Relaxed structures: I-4 Ni3P(110) on I-42m Cu2ZnGeS4(110)

3 cells of Ni3P(110) on 2 of Cu2ZnGeS4(110), with [1-1-1] along [1-11]; the film is strained by −0.1% and −2.7% in the plane and +1.6% along its normal. The learned potential PET-MAD placed the film on the substrate, for up to three pairs of terminations. DFT then relaxed up to 6 Å on each side of the interface, with the rest of the substrate held and the rest of the film rigid, and the same atoms of each slab alone.

The strained slab of I-4 Ni3P(110) alone (72 Ni and 24 P atoms), relaxed in r2SCAN+rVV10:
96
Lattice="6.4677 0 0 2.0954 12.1741 0 0 0 25.6" pbc="T T F"
Ni 6.59 2.096 7.262
Ni 5.132 6.154 7.263
Ni 3.675 10.213 7.263
P 1.418 0.295 7.417
Ni 2.001 3.83 7.351
P 6.428 4.353 7.417
Ni 7.011 7.888 7.351
P 4.971 8.411 7.417
Ni 5.554 11.946 7.351
Ni 4.458 3.54 7.623
Ni 3.001 7.598 7.623
Ni 8.011 11.656 7.623
P 4.697 1.373 7.976
P 3.239 5.431 7.976
P 1.782 9.489 7.976
Ni 2.588 1.855 8.412
Ni 1.13 5.913 8.412
Ni 6.14 9.971 8.412
Ni 0.249 0.976 9.388
Ni 0.643 3.374 9.42
Ni 5.259 5.034 9.388
Ni 5.653 7.432 9.42
Ni 3.801 9.092 9.388
Ni 4.196 11.49 9.42
Ni 4.319 0.081 9.798
Ni 2.862 4.139 9.798
Ni 7.872 8.197 9.798
Ni 4.714 2.529 9.921
Ni 3.257 6.587 9.921
Ni 8.267 10.645 9.921
Ni 2.287 1.75 10.804
Ni 7.297 5.808 10.804
Ni 5.84 9.866 10.804
P 5.981 4.039 11.143
P 4.523 8.097 11.143
P 3.066 12.155 11.143
P 4.192 1.287 11.696
Ni 6.342 1.854 11.745
P 2.735 5.345 11.696
Ni 4.885 5.912 11.745
P 7.745 9.403 11.696
Ni 3.427 9.97 11.744
Ni 3.986 3.515 12.105
Ni 1.456 3.662 12.121
Ni 2.528 7.573 12.105
Ni 6.467 7.721 12.121
Ni 7.539 11.631 12.105
Ni 5.009 11.778 12.122
Ni 0.885 0.134 13.463
Ni 2.768 1.827 13.5
Ni 5.896 4.192 13.463
Ni 1.311 5.885 13.5
Ni 4.438 8.25 13.463
Ni 6.321 9.943 13.5
Ni 5.146 1.434 13.828
Ni 3.689 5.492 13.828
Ni 2.232 9.55 13.828
P 0.704 2.342 13.863
P 5.714 6.401 13.863
P 4.256 10.459 13.863
P 4.051 3.35 14.433
P 2.594 7.408 14.433
P 7.604 11.466 14.433
Ni 1.902 3.888 14.762
Ni 6.913 7.946 14.762
Ni 5.455 12.004 14.762
Ni 5.988 2.973 15.642
Ni 4.53 7.031 15.642
Ni 3.073 11.089 15.642
Ni 1.365 1.33 15.763
Ni 6.376 5.388 15.763
Ni 4.918 9.446 15.763
Ni 3.571 2.118 16.131
Ni 2.114 6.176 16.131
Ni 7.124 10.234 16.131
Ni 5.425 0.522 16.178
Ni 3.967 4.58 16.178
Ni 2.51 8.638 16.178
Ni 1.593 3.777 17.146
Ni 6.604 7.835 17.146
Ni 5.146 11.893 17.146
P 6.726 2.084 17.587
P 5.268 6.142 17.587
P 3.811 10.2 17.587
Ni 5.544 3.916 17.955
Ni 4.087 7.974 17.955
Ni 2.629 12.032 17.955
P 3.488 3.317 18.127
P 2.031 7.375 18.127
P 7.041 11.434 18.127
Ni 2.242 1.622 18.21
Ni 7.252 5.68 18.21
Ni 5.795 9.739 18.21
Ni 4.782 1.472 18.301
Ni 3.325 5.53 18.301
Ni 1.867 9.588 18.301
